Relaxed point defects in Cs2Ca2SbAs (Pmma)

Each is one defect in a periodic cell, named by the atoms that it adds and removes. Nearby atoms may have rearranged, and its site needn't be the most stable one. Unless it was free, the lattice is the bulk crystal's, which may come from another functional.

One As vacancy (As7Ca16Cs16Sb8, charge +3), relaxed in r2SCAN+rVV10:
47
Lattice="7.491 -7.4778 -8.4694 7.491 7.4778 -8.4694 7.491 -7.4778 8.4694" pbc="T T T"
Cs 13.22 0.128 -13.871
Cs 13.116 -3.746 -11.747
Sb 13.145 0.036 -10.128
As 9.363 3.734 -9.972
As 9.365 -3.743 -9.872
As 16.859 -3.743 -9.9
Ca 11.249 -5.543 -8.511
Ca 14.974 -5.513 -8.492
Ca 18.742 -5.515 -8.491
Ca 14.972 -1.975 -8.493
Ca 11.25 -1.944 -8.511
Ca 7.543 1.937 -8.508
Ca 11.187 1.94 -8.507
Ca 7.543 5.531 -8.509
As 13.111 -3.745 -7.067
Sb 9.367 -7.475 -6.858
Sb 9.367 -0.012 -6.858
Sb 16.856 -7.525 -6.832
Cs 13.004 -7.349 -5.395
Cs 9.357 -3.744 -5.399
Cs 5.729 -0.14 -5.405
Cs 13.002 -0.141 -5.397
Cs 16.853 -3.743 -5.347
Cs 9.365 3.735 -5.273
Cs 13.111 -11.223 -3.28
Cs 5.282 -3.747 -3.333
Cs 13.441 -3.746 -3.332
Cs 9.367 -7.794 -3.078
Cs 9.367 0.306 -3.079
Cs 16.857 -7.5 -3.045
Sb 13.079 -7.443 -1.667
Sb 5.655 -0.045 -1.657
Sb 13.078 -0.044 -1.665
Ca 14.973 -13.025 -0.045
Ca 11.254 -9.451 -0.023
Ca 14.971 -9.419 -0.044
Ca 3.696 -1.95 -0.039
Ca 7.267 -5.713 0.259
Ca 11.468 -5.718 0.259
Ca 7.269 -1.775 0.258
Ca 11.466 -1.772 0.257
As 13.114 -11.223 1.401
As 5.59 -3.743 1.432
As 13.142 -3.744 1.433
Sb 9.365 -7.441 1.636
Cs 9.371 -3.743 3.432
Cs 9.366 -7.468 5.425

One Sb vacancy (As8Ca16Cs16Sb7, charge +3), relaxed in r2SCAN+rVV10:
47
Lattice="7.491 -7.4778 -8.4694 7.491 7.4778 -8.4694 7.491 -7.4778 8.4694" pbc="T T T"
Cs 12.939 -0.003 -13.907
Cs 13.192 -3.675 -11.777
Sb 13.112 -0.001 -10.119
As 9.364 -3.749 -9.851
As 16.855 -3.737 -9.909
As 9.367 3.749 -9.851
Ca 11.396 -5.354 -8.661
Ca 14.974 -1.956 -8.466
Ca 15.019 -5.516 -8.449
Ca 18.693 -5.514 -8.448
Ca 7.483 -1.894 -8.431
Ca 11.246 -1.894 -8.431
Ca 7.482 1.896 -8.431
Ca 11.249 1.894 -8.431
As 13.089 -3.754 -7.017
Sb 16.857 -7.478 -6.814
Sb 9.364 0.002 -6.772
Cs 13.284 -7.476 -5.437
Cs 5.573 0.001 -5.409
Cs 13.157 -0.001 -5.411
Cs 16.85 -3.709 -5.185
Cs 9.353 -3.516 -5.168
Cs 9.373 3.517 -5.166
Cs 13.045 -11.152 -3.307
Cs 5.683 -3.806 -3.305
Cs 13.026 -3.805 -3.308
Cs 9.364 -7.477 -2.98
Cs 16.856 -7.477 -2.995
Cs 9.365 0 -2.953
Sb 13.109 -7.478 -1.649
Sb 5.578 0 -1.6
Sb 13.15 0.002 -1.6
As 9.365 -3.74 -1.439
Ca 14.825 -12.832 -0.19
Ca 3.907 -2.123 -0.19
Ca 14.822 -2.124 -0.196
Ca 11.246 -9.434 0.003
Ca 7.482 -5.521 0.004
Ca 11.248 -5.521 0.005
Ca 7.525 -1.962 0.021
Ca 11.205 -1.962 0.02
As 13.132 -11.23 1.454
As 5.598 -3.725 1.456
As 13.133 -3.723 1.454
Sb 9.365 -7.477 1.583
Cs 9.37 -3.764 3.286
Cs 9.366 -7.475 5.324

One Sb vacancy (As8Ca16Cs16Sb7, charge +1), relaxed in r2SCAN+rVV10:
47
Lattice="7.491 -7.4778 -8.4694 7.491 7.4778 -8.4694 7.491 -7.4778 8.4694" pbc="T T T"
Cs 13.05 -0.002 -13.935
Cs 13.119 -3.73 -11.733
Sb 13.116 -0.001 -10.131
As 9.364 -3.758 -9.886
As 16.856 -3.733 -9.9
As 9.365 3.76 -9.886
Ca 11.231 -5.521 -8.498
Ca 14.987 -5.527 -8.472
Ca 18.725 -5.526 -8.472
Ca 14.975 -1.951 -8.468
Ca 11.24 -1.942 -8.474
Ca 11.241 1.941 -8.475
As 13.082 -3.766 -7.045
Sb 16.857 -7.479 -6.824
Sb 9.366 0.001 -6.82
Cs 13.171 -7.477 -5.464
Cs 5.614 0.002 -5.434
Cs 13.115 -0.004 -5.435
Cs 16.849 -3.734 -5.209
Cs 9.35 -3.611 -5.187
Cs 9.376 3.612 -5.184
Cs 13.118 -11.207 -3.264
Cs 5.609 -3.75 -3.262
Cs 13.101 -3.751 -3.265
Cs 9.365 -7.475 -3.089
Cs 16.856 -7.476 -3.024
Cs 9.364 -0.002 -2.986
Sb 13.104 -7.478 -1.661
Sb 5.593 0.002 -1.623
Sb 13.136 0.002 -1.623
As 9.365 -3.744 -1.43
Ca 14.99 -13.001 -0.028
Ca 11.247 -9.43 0.002
Ca 14.981 -9.417 -0.006
Ca 7.482 -5.526 0.002
Ca 11.248 -5.525 0.002
Ca 14.98 -5.536 -0.005
Ca 3.743 -1.955 -0.029
Ca 7.492 -1.951 -0.003
Ca 14.987 -1.955 -0.032
Ca 11.237 -1.95 -0.004
As 13.14 -11.243 1.424
As 5.59 -3.713 1.426
As 13.139 -3.712 1.424
Sb 9.366 -7.476 1.619
Cs 9.37 -3.74 3.262
Cs 9.366 -7.475 5.399

One Ca vacancy (As8Ca15Cs16Sb8, charge -2), relaxed in r2SCAN+rVV10:
47
Lattice="7.491 -7.4778 -8.4694 7.491 7.4778 -8.4694 7.491 -7.4778 8.4694" pbc="T T T"
Cs 13.302 0.301 -14.099
Cs 13.073 -3.697 -11.763
Sb 13.144 0.032 -10.173
As 9.527 -3.597 -10.104
As 16.874 -3.738 -9.871
As 9.362 3.73 -9.868
Ca 11.088 -5.508 -8.476
Ca 14.984 -5.524 -8.477
Ca 18.878 -5.504 -8.473
Ca 11.26 -1.925 -8.532
Ca 14.981 -1.942 -8.475
Ca 11.233 1.93 -8.466
As 13.089 -3.741 -7.083
Sb 16.888 -7.452 -6.856
Sb 9.337 -0.067 -6.866
Sb 9.463 -7.579 -6.739
Cs 13.067 -0.061 -5.499
Cs 13.138 -7.486 -5.436
Cs 5.604 -0.02 -5.44
Cs 9.107 -3.909 -5.337
Cs 16.885 -3.692 -5.183
Cs 9.396 3.718 -5.193
Cs 13.055 -3.761 -3.291
Cs 5.54 -3.68 -3.164
Cs 13.341 -11.382 -3.149
Cs 9.407 -7.538 -2.988
Cs 16.869 -7.498 -3.037
Cs 9.335 -0.017 -3.046
Sb 13.006 -0.105 -1.735
Sb 13.13 -7.54 -1.615
Sb 5.59 0.022 -1.624
As 9.343 -3.762 -1.451
Ca 14.978 -9.692 -0.009
Ca 14.983 -5.558 -0.008
Ca 7.492 -5.533 -0.004
Ca 11.238 -5.543 -0.011
Ca 3.747 -1.952 0.025
Ca 11.231 -1.956 -0.033
Ca 7.492 -1.939 -0.004
Ca 14.984 -1.863 -0.007
Ca 11.218 -9.407 0.054
As 5.637 -3.761 1.436
As 13.115 -3.746 1.388
As 12.949 -11.077 1.631
Sb 9.333 -7.449 1.691
Cs 9.436 -3.677 3.153
Cs 9.17 -7.174 5.625

One Ca vacancy (As8Ca15Cs16Sb8, charge -1, atomic moments summing to 0.4 μB), relaxed in r2SCAN+rVV10:
47
Lattice="7.491 -7.4778 -8.4694 7.491 7.4778 -8.4694 7.491 -7.4778 8.4694" pbc="T T T"
Cs 13.252 0.29 -14.079
Cs 13.097 -3.687 -11.766
Sb 13.145 0.03 -10.161
As 9.515 -3.613 -10.08
As 16.868 -3.737 -9.894
As 9.359 3.702 -9.88
Ca 11.153 -5.474 -8.505
Ca 14.984 -5.515 -8.477
Ca 11.261 -1.921 -8.508
Ca 14.985 -1.941 -8.475
Ca 11.238 1.924 -8.459
Ca 18.81 -5.477 -8.444
As 13.102 -3.737 -7.058
Sb 9.399 -7.536 -6.851
Sb 16.869 -7.455 -6.846
Sb 9.348 -0.061 -6.833
Cs 13.126 -7.491 -5.463
Cs 13.094 -0.051 -5.47
Cs 5.593 -0.02 -5.443
Cs 9.103 -3.871 -5.342
Cs 16.86 -3.683 -5.181
Cs 9.412 3.692 -5.194
Cs 13.045 -3.788 -3.289
Cs 5.54 -3.698 -3.186
Cs 13.352 -11.346 -3.145
Cs 9.38 -7.528 -3.006
Cs 16.879 -7.501 -3.039
Cs 9.348 -0.019 -3.016
Sb 13.126 -7.54 -1.65
Sb 13.075 -0.056 -1.636
Sb 5.6 0.024 -1.63
As 9.368 -3.739 -1.445
Ca 14.982 -9.652 -0.008
Ca 11.208 -9.393 0.03
Ca 11.237 -5.558 -0.02
Ca 14.981 -5.592 -0.007
Ca 7.49 -5.516 -0.007
Ca 3.754 -1.97 -0.043
Ca 11.231 -1.965 0.035
Ca 14.979 -1.982 -0.007
Ca 7.49 -1.938 -0.006
As 13.111 -3.777 1.401
As 5.619 -3.739 1.439
As 12.954 -11.089 1.595
Sb 9.325 -7.443 1.685
Cs 9.435 -3.695 3.182
Cs 9.217 -7.185 5.599

One interstitial As atom (As9Ca16Cs16Sb8, charge +1), relaxed in r2SCAN+rVV10:
49
Lattice="7.491 -7.4778 -8.4694 7.491 7.4778 -8.4694 7.491 -7.4778 8.4694" pbc="T T T"
Cs 12.955 -0.065 -13.846
Cs 12.984 -3.721 -11.7
As 9.421 -3.685 -10.143
Sb 13.11 0.022 -10.065
As 16.871 -3.809 -9.864
As 9.292 3.773 -9.806
Ca 18.645 -5.749 -8.593
Ca 14.994 -1.976 -8.486
Ca 11.247 -1.921 -8.493
Ca 11.201 1.963 -8.463
Ca 14.917 -5.533 -8.413
Ca 11.108 -5.408 -8.43
Ca 7.474 1.875 -8.394
Ca 7.633 -2.164 -8.31
As 13.089 -3.719 -7.027
Sb 9.021 -7.272 -6.875
Sb 16.787 -7.507 -6.803
Sb 9.37 -0.015 -6.78
As 7.864 -4.798 -6.232
Cs 13.138 0.005 -5.515
Cs 13.028 -7.451 -5.418
Cs 5.607 0.053 -5.391
Cs 17.097 -3.854 -5.2
Cs 9.226 3.762 -5.159
Cs 10.308 -3.122 -4.656
Cs 13.024 -11.163 -3.357
Cs 13.63 -3.918 -3.24
Cs 5.932 -3.803 -3.243
Cs 9.25 -7.205 -3.064
Cs 16.835 -7.591 -3.009
Cs 9.163 0.141 -2.974
Sb 12.977 -0.189 -1.793
Sb 13.177 -7.608 -1.571
Sb 5.5 0.036 -1.563
As 9.269 -3.804 -1.258
Ca 14.956 -13.05 -0.593
Ca 11.269 -9.508 -0.06
Ca 11.24 -5.609 -0.011
Ca 11.153 -2.041 0.037
Ca 14.819 -1.99 0.005
Ca 3.671 -1.918 -0.006
Ca 7.403 -1.944 0.047
Ca 7.439 -5.566 0.152
As 13.126 -11.595 1.344
As 13.064 -3.807 1.467
As 5.5 -3.688 1.458
Sb 9.422 -7.597 1.626
Cs 9.349 -3.793 3.161
Cs 9.399 -7.623 5.363

One interstitial As atom (As9Ca16Cs16Sb8, charge +3), relaxed in r2SCAN+rVV10:
49
Lattice="7.491 -7.4778 -8.4694 7.491 7.4778 -8.4694 7.491 -7.4778 8.4694" pbc="T T T"
Cs 13.35 -0.2 -13.921
Cs 13.248 -3.746 -11.716
Sb 13.155 -0.046 -10.159
As 16.918 -3.726 -9.982
As 9.489 -3.796 -9.932
As 9.332 3.743 -9.921
Ca 11.216 1.892 -8.639
Ca 7.567 -5.535 -8.543
Ca 18.874 -5.415 -8.531
Ca 11.291 -1.98 -8.474
Ca 15.037 -1.963 -8.544
Ca 11.281 -5.56 -8.441
Ca 15.199 -5.49 -8.425
As 13.191 -3.8 -7.121
Sb 9.42 -7.49 -6.862
Sb 9.417 0.021 -6.869
Sb 17.169 -7.114 -6.551
Cs 13.098 -0.12 -5.476
Cs 5.705 -0.21 -5.394
Cs 13.011 -7.12 -5.337
Cs 9.317 3.673 -5.259
Cs 9.035 -3.711 -5.162
Cs 16.331 -3.543 -5.174
Cs 4.714 -4.426 -3.904
Cs 13.141 -11.168 -3.289
Cs 12.975 -3.666 -3.177
Cs 9.4 -7.643 -3.085
Cs 9.467 0.001 -3.064
Cs 16.814 -7.583 -2.925
Sb 13.133 0.008 -1.695
Sb 13.061 -7.394 -1.623
Sb 5.957 -0.34 -1.45
As 6.541 -3.064 -1.305
As 9.065 -3.39 -1.124
Ca 15.073 -9.383 -0.128
Ca 11.267 -9.399 -0.005
Ca 7.527 -5.692 -0.014
Ca 14.968 -5.516 0.012
Ca 3.648 -1.954 -0.04
Ca 14.972 -1.938 -0.043
Ca 11.221 -5.529 0.091
Ca 11.294 -1.725 0.149
Ca 7.759 -1.628 0.886
As 5.741 -3.666 1.11
As 13.256 -11.139 1.259
As 13.052 -3.697 1.389
Sb 9.379 -7.487 1.671
Cs 9.671 -3.89 3.402
Cs 9.394 -7.527 5.446

One interstitial As atom (As9Ca16Cs16Sb8, charge -1), relaxed in r2SCAN+rVV10:
49
Lattice="7.491 -7.4778 -8.4694 7.491 7.4778 -8.4694 7.491 -7.4778 8.4694" pbc="T T T"
Cs 13.148 -0.043 -13.89
Cs 12.897 -3.775 -11.658
Sb 13.089 0.018 -10.104
As 9.396 -3.771 -9.951
As 17.016 -3.779 -10.007
As 9.385 3.703 -9.865
Ca 15.167 -5.684 -8.768
Ca 15.166 -1.867 -8.777
Ca 18.797 -5.558 -8.459
Ca 7.539 -5.545 -8.473
Ca 7.535 -1.991 -8.487
Ca 7.492 1.93 -8.452
Ca 7.494 5.483 -8.458
Ca 11.23 1.908 -8.375
Ca 11.237 -5.504 -8.294
Ca 11.232 -2.043 -8.292
As 13.582 -3.775 -7.452
Sb 9.313 -7.558 -6.833
Sb 16.877 -7.478 -6.809
Sb 9.308 0.012 -6.82
As 11.671 -3.774 -5.966
Cs 13.148 -7.167 -5.456
Cs 13.145 -0.389 -5.457
Cs 5.644 -0.026 -5.421
Cs 16.645 -3.771 -5.291
Cs 9.242 3.72 -5.186
Cs 8.665 -3.708 -4.922
Cs 13.048 -11.25 -3.302
Cs 5.199 -3.784 -3.217
Cs 9.547 -7.225 -3.111
Cs 9.547 -0.233 -3.091
Cs 16.887 -7.543 -2.985
Cs 13.124 -3.769 -2.863
Sb 13.139 -7.511 -1.621
Sb 5.601 -0.089 -1.642
Sb 13.146 -0.023 -1.618
As 9.388 -3.768 -1.268
Ca 11.299 -9.46 -0.002
Ca 7.473 -5.558 0.051
Ca 11.251 -5.577 0.095
Ca 3.744 -1.978 0.087
Ca 7.474 -1.985 0.053
Ca 11.254 -1.96 0.091
As 13.126 -11.242 1.435
As 5.62 -3.774 1.474
As 13.116 -3.768 1.488
Sb 9.379 -7.546 1.65
Cs 9.24 -3.77 3.243
Cs 9.399 -7.475 5.484

One interstitial As atom (As9Ca16Cs16Sb8, charge -3), loosely relaxed in r2SCAN+rVV10:
49
Lattice="7.491 -7.4778 -8.4694 7.491 7.4778 -8.4694 7.491 -7.4778 8.4694" pbc="T T T"
Cs 13.307 -0.32 -13.98
Cs 12.833 -3.759 -11.508
As 9.388 -3.779 -10.075
Sb 13.079 -0.088 -10.127
As 9.429 3.534 -10.087
As 17.044 -3.818 -9.975
Ca 15.124 -1.948 -8.729
Ca 15.153 -5.614 -8.611
Ca 11.245 1.83 -8.455
Ca 18.879 -5.527 -8.396
Ca 7.616 -2.056 -8.346
Ca 11.264 -5.599 -8.172
Ca 7.869 -5.373 -7.908
Ca 11.033 -2.323 -7.909
As 13.518 -3.781 -7.277
Sb 9.425 -8.006 -7.04
Sb 16.956 -7.511 -6.809
Sb 9.299 0.158 -6.781
As 9.806 -4.22 -6.104
Cs 13.078 -7.545 -5.503
Cs 13.205 -0.08 -5.499
Cs 5.506 0.213 -5.484
Cs 16.56 -3.707 -5.322
Cs 9.247 3.756 -5.183
Cs 7.873 -2.43 -4.339
Cs 12.418 -3.787 -3.733
Cs 9.403 -6.776 -3.499
Cs 4.943 -4.258 -3.475
Cs 13.316 -11.286 -3.171
Cs 16.91 -7.726 -2.995
Cs 9.7 0.363 -3.012
Sb 13.165 -7.546 -1.709
Sb 5.691 -0.065 -1.677
Sb 13.226 0.054 -1.608
As 9.404 -3.727 -1.275
Ca 15.011 -2.122 -0.288
Ca 3.831 -2.154 -0.197
Ca 11.261 -9.408 -0.088
Ca 7.492 -5.583 -0.095
Ca 11.283 -5.576 -0.078
Ca 14.989 -5.566 -0.145
Ca 11.324 -1.946 -0.051
Ca 7.526 -1.975 0.022
As 5.674 -3.836 1.413
As 13.135 -3.794 1.374
As 13.016 -11.118 1.469
Sb 9.378 -7.483 1.603
Cs 9.379 -3.782 3.068
Cs 9.384 -7.281 5.532

One interstitial As atom (As9Ca16Cs16Sb8, charge +2, atomic moments summing to 0.4 μB), relaxed in r2SCAN+rVV10:
49
Lattice="7.491 -7.4778 -8.4694 7.491 7.4778 -8.4694 7.491 -7.4778 8.4694" pbc="T T T"
Cs 12.931 -0.115 -13.847
Cs 13.016 -3.726 -11.685
Sb 13.113 0.021 -10.068
As 9.404 -3.688 -10.037
As 16.876 -3.812 -9.865
As 9.289 3.777 -9.804
Ca 18.638 -5.767 -8.62
Ca 14.994 -1.978 -8.483
Ca 11.262 -1.902 -8.461
Ca 11.191 1.957 -8.46
Ca 14.927 -5.534 -8.404
Ca 11.161 -5.418 -8.429
Ca 7.608 -2.063 -8.357
Ca 7.48 1.885 -8.375
As 13.099 -3.721 -7.02
Sb 9.004 -7.215 -6.872
Sb 16.801 -7.504 -6.796
Sb 9.369 -0.018 -6.766
As 7.88 -4.775 -6.306
Cs 13.145 0.014 -5.512
Cs 13.05 -7.441 -5.414
Cs 5.602 0.07 -5.38
Cs 17.057 -3.849 -5.211
Cs 9.226 3.74 -5.166
Cs 10.332 -3.088 -4.641
Cs 12.969 -11.152 -3.392
Cs 13.631 -3.937 -3.226
Cs 5.924 -3.797 -3.228
Cs 16.845 -7.556 -2.998
Cs 9.281 -7.258 -3.029
Cs 9.141 0.136 -2.986
Sb 12.961 -0.213 -1.821
Sb 13.162 -7.598 -1.569
Sb 5.498 0.028 -1.549
As 9.267 -3.806 -1.272
Ca 14.922 -13.099 -0.678
Ca 11.234 -9.485 -0.069
Ca 11.232 -5.598 0.006
Ca 11.145 -2.046 0.033
Ca 14.811 -1.989 -0.007
Ca 3.687 -1.945 -0.007
Ca 7.445 -5.565 0.145
Ca 7.412 -1.953 0.06
As 13.177 -11.602 1.308
As 13.066 -3.793 1.476
As 5.505 -3.7 1.462
Sb 9.417 -7.593 1.631
Cs 9.359 -3.796 3.197
Cs 9.41 -7.683 5.35

One interstitial As atom (As9Ca16Cs16Sb8, charge -2, atomic moments summing to 0.4 μB), loosely relaxed in r2SCAN+rVV10:
49
Lattice="7.491 -7.4778 -8.4694 7.491 7.4778 -8.4694 7.491 -7.4778 8.4694" pbc="T T T"
Cs 13.356 -0.063 -13.971
Cs 12.893 -3.684 -11.619
As 9.393 -3.764 -10.064
Sb 13.075 -0.038 -10.125
As 17.005 -3.764 -9.998
As 9.432 3.599 -9.991
Ca 15.067 -1.928 -8.701
Ca 15.138 -5.584 -8.635
Ca 11.332 -5.63 -8.403
Ca 18.852 -5.483 -8.428
Ca 11.254 1.833 -8.426
Ca 7.777 -5.396 -8.118
Ca 10.991 -2.409 -7.928
As 13.446 -3.787 -7.269
Sb 9.47 -7.844 -6.955
Sb 16.944 -7.449 -6.814
Sb 9.314 0.033 -6.8
As 9.833 -4.98 -6.047
Cs 13.043 -7.374 -5.52
Cs 13.21 -0.066 -5.49
Cs 5.558 0.117 -5.498
Cs 16.494 -3.721 -5.277
Cs 9.289 3.753 -5.227
Cs 8.083 -2.701 -4.454
Cs 12.371 -3.846 -3.685
Cs 4.926 -4.091 -3.431
Cs 13.219 -11.235 -3.24
Cs 9.408 -7.126 -3.21
Cs 16.936 -7.654 -3.006
Cs 9.627 0.292 -3.002
Sb 13.136 -7.459 -1.71
Sb 5.723 -0.105 -1.734
Sb 13.232 0.081 -1.605
As 9.438 -3.702 -1.255
Ca 15.027 -2.045 -0.201
Ca 11.243 -9.378 -0.082
Ca 15.003 -9.44 -0.066
Ca 7.5 -5.548 -0.084
Ca 14.999 -5.533 -0.092
Ca 3.851 -2.109 -0.122
Ca 11.294 -5.523 0.012
Ca 7.543 -1.958 0.043
Ca 11.342 -1.907 0.009
As 13.069 -11.088 1.405
As 5.674 -3.821 1.436
As 13.177 -3.744 1.43
Sb 9.369 -7.479 1.604
Cs 9.337 -3.744 3.111
Cs 9.392 -7.36 5.466

One interstitial Sb atom (As8Ca16Cs16Sb9, charge +1), relaxed in r2SCAN+rVV10:
49
Lattice="7.491 -7.4778 -8.4694 7.491 7.4778 -8.4694 7.491 -7.4778 8.4694" pbc="T T T"
Cs 12.941 -0.138 -13.829
Cs 12.984 -3.757 -11.672
As 9.41 -3.715 -10.138
Sb 13.099 0 -10.037
As 16.865 -3.822 -9.85
As 9.316 3.746 -9.799
Ca 18.648 -5.762 -8.598
Ca 14.99 -1.989 -8.473
Ca 11.231 -1.947 -8.462
Ca 14.911 -5.542 -8.386
Ca 11.076 -5.417 -8.375
Ca 7.484 1.861 -8.364
Ca 11.197 1.94 -8.429
Ca 7.639 -2.151 -8.331
As 13.09 -3.729 -7.006
Sb 9.05 -7.393 -6.903
Sb 16.793 -7.508 -6.787
Sb 9.37 -0.023 -6.752
Sb 7.992 -4.785 -6.077
Cs 13.168 0.038 -5.51
Cs 13.016 -7.46 -5.413
Cs 5.608 -0.002 -5.379
Cs 17.152 -3.853 -5.241
Cs 9.24 3.765 -5.141
Cs 10.517 -2.899 -4.486
Cs 13.056 -11.155 -3.348
Cs 13.763 -3.996 -3.271
Cs 9.241 -7.197 -3.055
Cs 5.817 -3.791 -3.119
Cs 16.85 -7.6 -2.997
Cs 9.099 0.199 -2.955
Sb 12.96 -0.23 -1.812
Sb 13.183 -7.597 -1.573
Sb 5.491 0.033 -1.524
As 9.256 -3.809 -1.234
Ca 14.944 -13.097 -0.613
Ca 11.267 -9.505 -0.079
Ca 11.241 -5.613 -0.01
Ca 14.808 -2.034 -0.015
Ca 3.673 -1.937 0.028
Ca 11.145 -2.057 0.051
Ca 7.407 -1.952 0.077
Ca 7.447 -5.581 0.163
As 13.124 -11.569 1.301
As 13.062 -3.824 1.484
As 5.512 -3.71 1.474
Sb 9.429 -7.609 1.628
Cs 9.376 -3.811 3.166
Cs 9.419 -7.647 5.38

One interstitial Sb atom (As8Ca16Cs16Sb9, charge +3), relaxed in r2SCAN+rVV10:
49
Lattice="7.491 -7.4778 -8.4694 7.491 7.4778 -8.4694 7.491 -7.4778 8.4694" pbc="T T T"
Cs 13.203 0.253 -13.889
Cs 13.318 -3.671 -11.739
As 16.928 -3.79 -10.032
As 9.489 -3.726 -9.981
Sb 13.438 0.154 -9.954
As 9.361 3.697 -9.992
Ca 15.053 -5.557 -8.591
Ca 11.142 1.887 -8.59
Ca 18.766 -5.589 -8.53
Ca 11.299 -5.544 -8.523
Ca 11.277 -1.981 -8.466
Ca 15.224 -2.053 -8.425
As 13.191 -3.736 -7.156
Sb 9.424 -7.545 -6.922
Sb 9.422 -0.02 -6.916
Sb 16.898 -7.507 -6.84
Cs 13.098 -7.434 -5.541
Cs 5.924 0.341 -5.491
Cs 13.037 -0.352 -5.406
Cs 9.378 3.752 -5.335
Cs 8.944 -3.792 -5.196
Cs 16.196 -4.057 -5.149
Cs 4.466 -2.782 -4.147
Cs 13.181 -11.303 -3.322
Cs 12.783 -3.841 -3.263
Cs 9.469 -7.568 -3.121
Cs 16.912 -7.539 -3.072
Cs 9.421 0.098 -3.136
Sb 13.15 -7.53 -1.773
Sb 6.512 -4.449 -1.665
Sb 13.073 -0.11 -1.698
Sb 5.694 0.011 -1.741
As 9.171 -4.077 -1.229
Ca 15.082 -13.094 -0.173
Ca 3.736 -1.927 -0.245
Ca 11.389 -9.565 -0.116
Ca 15.062 -9.45 -0.117
Ca 14.992 -5.571 -0.149
Ca 14.984 -1.996 -0.066
Ca 11.264 -1.968 0.043
Ca 7.567 -1.813 -0.041
Ca 11.334 -5.784 0.069
Ca 7.782 -5.857 0.751
As 5.728 -3.84 0.975
As 13.262 -11.326 1.196
As 13.089 -3.815 1.315
Sb 9.686 -7.835 1.867
Cs 9.751 -3.669 3.351
Cs 9.307 -7.367 5.496

One interstitial Sb atom (As8Ca16Cs16Sb9, charge -1), loosely relaxed in r2SCAN+rVV10:
49
Lattice="7.491 -7.4778 -8.4694 7.491 7.4778 -8.4694 7.491 -7.4778 8.4694" pbc="T T T"
Cs 13.081 0.113 -13.938
Cs 13.164 -3.717 -11.738
As 16.629 -3.723 -10.072
Sb 13.092 -0.006 -10.06
As 9.371 -3.735 -9.982
As 9.404 3.741 -9.863
Ca 18.491 -5.712 -8.977
Ca 11.196 -5.521 -8.508
Ca 14.927 -5.511 -8.453
Ca 11.197 -1.959 -8.494
Ca 7.508 -5.517 -8.417
Ca 7.501 -1.954 -8.411
Ca 14.92 -1.962 -8.433
Ca 7.512 1.963 -8.43
Ca 11.25 1.955 -8.423
Ca 7.514 5.515 -8.418
As 13.067 -3.744 -7.065
Sb 9.403 0.043 -6.861
Sb 9.397 -7.511 -6.847
Sb 16.893 -7.42 -6.847
Sb 6.715 -3.71 -5.874
Cs 13.087 -7.45 -5.461
Cs 13.076 0.004 -5.457
Cs 17.648 -3.738 -5.38
Cs 5.595 -0.016 -5.446
Cs 9.468 3.725 -5.205
Cs 10.102 -3.796 -4.947
Cs 13.765 -3.733 -3.407
Cs 13.375 -11.204 -3.239
Cs 9.108 -0.381 -3.161
Cs 9.129 -7.211 -3.143
Cs 16.865 -7.466 -3.031
Cs 5.597 -3.742 -2.537
Sb 13.151 -7.353 -1.729
Sb 13.158 -0.127 -1.725
Sb 5.605 0 -1.584
As 9.318 -3.744 -1.276
Ca 11.014 -9.248 -0.472
Ca 11.275 -5.508 -0.016
Ca 11.275 -1.969 -0.012
Ca 7.504 -5.562 0.122
Ca 3.754 -1.952 0.059
Ca 7.506 -1.919 0.129
As 12.727 -11.236 0.444
As 5.638 -3.739 1.503
As 13.118 -3.739 1.468
Sb 9.402 -7.529 1.631
Cs 9.523 -3.741 3.225
Cs 9.373 -7.512 5.445

One interstitial Sb atom (As8Ca16Cs16Sb9, charge -3), loosely relaxed in r2SCAN+rVV10:
49
Lattice="7.491 -7.4778 -8.4694 7.491 7.4778 -8.4694 7.491 -7.4778 8.4694" pbc="T T T"
Cs 13.184 0.129 -13.931
Cs 12.887 -3.79 -11.617
Sb 13.015 -0.096 -10.116
As 9.279 3.513 -10.071
As 9.294 -3.83 -10.035
As 16.635 -3.837 -9.967
Ca 18.521 -5.64 -8.612
Ca 11.195 1.887 -8.573
Ca 14.923 -1.958 -8.52
Ca 14.82 -5.545 -8.376
Ca 7.466 1.812 -8.42
Ca 7.423 -5.634 -8.258
Ca 11.061 -2.11 -8.267
Ca 10.889 -5.471 -7.966
Ca 7.606 -2.302 -7.924
Sb 9.257 -8.035 -7.016
As 13.18 -3.68 -6.987
Sb 16.728 -7.509 -6.755
Sb 9.398 0.132 -6.745
Sb 8.856 -4.297 -5.881
Cs 12.833 -7.777 -5.468
Cs 5.506 -0.109 -5.46
Cs 13.204 0.243 -5.47
Cs 17.135 -3.729 -5.315
Cs 9.394 3.73 -5.161
Cs 10.977 -2.38 -4.218
Cs 13.811 -4.398 -3.504
Cs 6.108 -3.751 -3.538
Cs 9.293 -7.003 -3.324
Cs 13.331 -11.242 -3.05
Cs 8.941 0.283 -3
Cs 16.796 -7.774 -2.948
Sb 13 -0.1 -1.664
Sb 13.137 -7.614 -1.599
Sb 5.451 0.039 -1.554
As 9.295 -3.726 -1.198
Ca 11.065 -9.458 -0.23
Ca 3.676 -2.154 -0.235
Ca 14.856 -2.188 -0.169
Ca 11.22 -5.597 -0.067
Ca 7.416 -5.586 -0.034
Ca 7.372 -1.953 0.031
Ca 11.184 -1.985 0.105
As 12.674 -11.297 1.2
As 5.557 -3.812 1.419
As 13.034 -3.871 1.461
Sb 9.327 -7.506 1.619
Cs 9.356 -3.809 3.116
Cs 9.302 -7.37 5.529
